Relaxed structures: Pm-3m PrCd(110) on Cmcm Ca3VN3(001)

4 cells of PrCd(110) on 2 of Ca3VN3(001), with [1-1-1] along [1-10]; the film is strained by +4.7% and −0.2% in the plane and −2.8% along its normal. The learned potential PET-MAD placed the film on the substrate, for up to three pairs of terminations. DFT then relaxed up to 6 Å on each side of the interface, with the rest of the substrate held and the rest of the film rigid, and the same atoms of each slab alone.

The interface (54 Ca, 20 Cd, 54 N, 20 Pr and 18 V atoms), relaxed in r2SCAN+rVV10:
166
Lattice="6.6825 0 0 -2.5646 13.1166 0 0 0 48" pbc="T T F"
V 4.241 2.006 7.218
Ca -0.473 5.895 7.187
V 2.958 8.565 7.218
Ca -1.755 12.453 7.187
N 5.641 0.854 7.325
N 2.615 1.209 7.265
Ca 0.593 2.573 7.282
N 4.715 3.75 7.272
Ca 2.987 5.477 7.284
N 4.358 7.412 7.325
N 1.333 7.768 7.265
Ca -0.689 9.132 7.282
N 3.433 10.308 7.272
Ca 1.704 12.035 7.284
Ca 5.797 0.731 9.726
Ca 2.461 1.125 9.698
N 0.662 2.843 9.704
Ca 4.768 3.931 9.698
V 1.119 4.583 9.661
N 2.737 5.366 9.703
N -0.28 5.736 9.664
Ca 4.515 7.289 9.726
Ca 1.178 7.684 9.698
N -0.62 9.401 9.704
Ca 3.486 10.489 9.698
V -0.163 11.142 9.661
N 1.455 11.924 9.703
N -1.562 12.294 9.664
N 5.67 0.833 12.184
N 2.647 1.195 12.184
V 4.271 1.986 12.184
Ca 0.625 2.636 12.184
N 4.736 3.732 12.184
Ca 2.934 5.439 12.184
Ca -0.419 5.847 12.184
N 4.388 7.391 12.184
N 1.364 7.753 12.184
V 2.989 8.544 12.184
Ca -0.657 9.194 12.184
N 3.453 10.29 12.184
Ca 1.651 11.997 12.184
Ca -1.701 12.406 12.184
Ca 5.819 0.711 14.707
Ca 2.467 1.12 14.707
N 0.665 2.827 14.707
Ca 4.775 3.923 14.707
V 1.129 4.573 14.707
N 2.754 5.364 14.707
N -0.27 5.725 14.707
Ca 4.537 7.269 14.707
Ca 1.184 7.678 14.707
N -0.618 9.385 14.707
Ca 3.492 10.481 14.707
V -0.153 11.131 14.707
N 1.471 11.922 14.707
N -1.553 12.283 14.707
N 5.67 0.833 17.23
N 2.647 1.195 17.23
V 4.271 1.986 17.23
Ca 0.625 2.636 17.23
N 4.736 3.732 17.23
Ca 2.934 5.439 17.23
Ca -0.419 5.847 17.23
N 4.388 7.391 17.23
N 1.364 7.753 17.23
V 2.989 8.544 17.23
Ca -0.657 9.194 17.23
N 3.453 10.29 17.23
Ca 1.651 11.997 17.23
Ca -1.701 12.406 17.23
Ca 5.819 0.711 19.753
Ca 2.467 1.12 19.753
N 0.665 2.827 19.753
Ca 4.775 3.923 19.753
V 1.129 4.573 19.753
N 2.754 5.364 19.753
N -0.27 5.725 19.753
Ca 4.537 7.269 19.753
Ca 1.184 7.678 19.753
N -0.618 9.385 19.753
Ca 3.492 10.481 19.753
V -0.153 11.131 19.753
N 1.471 11.922 19.753
N -1.553 12.283 19.753
N 5.67 0.833 22.276
N 2.647 1.195 22.276
V 4.271 1.986 22.276
Ca 0.625 2.636 22.276
N 4.736 3.732 22.276
Ca 2.934 5.439 22.276
Ca -0.419 5.847 22.276
N 4.388 7.391 22.276
N 1.364 7.753 22.276
V 2.989 8.544 22.276
Ca -0.657 9.194 22.276
N 3.453 10.29 22.276
Ca 1.651 11.997 22.276
Ca -1.701 12.406 22.276
Ca 5.816 0.72 24.733
Ca 1.228 7.63 24.74
Ca 2.455 1.092 24.794
N 0.693 2.813 24.779
Ca 4.81 3.925 24.792
V 1.167 4.555 24.786
N 2.798 5.339 24.816
N -0.236 5.703 24.795
Ca 4.588 7.308 24.824
N -0.588 9.35 24.833
Ca 3.376 10.489 24.81
V -0.22 11.115 24.798
N 1.38 11.949 24.756
N -1.628 12.25 24.849
N 5.572 0.907 27.049
N 1.485 7.617 27.137
Ca 0.616 2.59 27.226
Ca 1.435 12.194 27.192
Ca 3.029 5.479 27.266
Ca -0.295 5.88 27.314
Ca -0.368 9.14 27.308
N 2.649 1.206 27.447
V 4.273 2.062 27.385
N 4.497 7.472 27.429
V 2.994 8.542 27.351
N 3.034 10.354 27.429
Ca -1.992 12.309 27.41
N 4.889 3.795 27.464
Pr 2.408 1.027 29.929
Cd 1.816 4.307 29.896
Cd 1.21 7.329 29.921
Pr 2.584 10.427 29.92
Pr 5.214 3.981 29.952
Pr 4.566 7.569 30.039
Cd -0.645 10.915 30.034
Cd 5.684 0.722 30.079
Cd 0.833 2.753 32.398
Cd 1.024 12.111 32.433
Pr 2.3 5.819 32.639
Pr -0.118 9.015 32.638
Pr -2.292 12.398 32.647
Cd -1.041 5.705 32.709
Pr 4.235 2.308 32.839
Cd 3.234 9.112 32.811
Pr 2.31 0.845 35.313
Cd 5.651 0.845 35.313
Pr -0.002 4.124 35.313
Cd 3.339 4.124 35.313
Cd 1.028 7.403 35.313
Pr 4.369 7.403 35.313
Cd -1.284 10.682 35.313
Pr 2.057 10.682 35.313
Pr 4.492 2.474 37.956
Pr 2.18 5.753 37.956
Pr -0.131 9.032 37.956
Pr 4.239 12.311 37.956
Cd 1.151 2.482 38.187
Cd 5.522 5.761 38.187
Cd 3.21 9.04 38.187
Cd 0.898 12.319 38.187
Cd 5.655 0.846 40.578
Cd 3.343 4.125 40.578
Cd 1.031 7.404 40.578
Cd -1.28 10.683 40.578
Pr 2.311 0.843 40.789
Pr -0.001 4.122 40.789
Pr 4.37 7.401 40.789
Pr 2.058 10.68 40.789

The strained slab of Pm-3m PrCd(110) alone (20 Cd and 20 Pr atoms), relaxed in r2SCAN+rVV10:
40
Lattice="6.6825 0 0 -2.5646 13.1166 0 0 0 24" pbc="T T F"
Pr 2.207 0.796 6.737
Pr -0.105 4.075 6.737
Pr 4.266 7.355 6.737
Pr 1.954 10.634 6.737
Cd 5.548 0.796 6.829
Cd 3.236 4.075 6.829
Cd 0.925 7.355 6.829
Cd -1.387 10.634 6.829
Cd 1.046 2.432 9.294
Cd 5.417 5.712 9.294
Cd 3.105 8.991 9.294
Cd 0.793 12.27 9.294
Pr 4.388 2.433 9.384
Pr 2.077 5.712 9.384
Pr -0.235 8.992 9.384
Pr 4.136 12.271 9.384
Pr 2.205 0.796 11.998
Cd 5.546 0.796 11.998
Pr -0.107 4.075 11.998
Cd 3.234 4.075 11.998
Cd 0.922 7.354 11.998
Pr 4.264 7.354 11.998
Cd -1.389 10.633 11.998
Pr 1.952 10.633 11.998
Pr 4.387 2.425 14.641
Pr 2.075 5.704 14.641
Pr -0.237 8.983 14.641
Pr 4.134 12.262 14.641
Cd 1.046 2.433 14.873
Cd 5.416 5.712 14.873
Cd 3.105 8.991 14.873
Cd 0.793 12.27 14.873
Cd 5.55 0.797 17.264
Cd 3.238 4.076 17.264
Cd 0.926 7.355 17.264
Cd -1.386 10.634 17.264
Pr 2.206 0.794 17.474
Pr -0.106 4.073 17.474
Pr 4.265 7.352 17.474
Pr 1.953 10.631 17.474
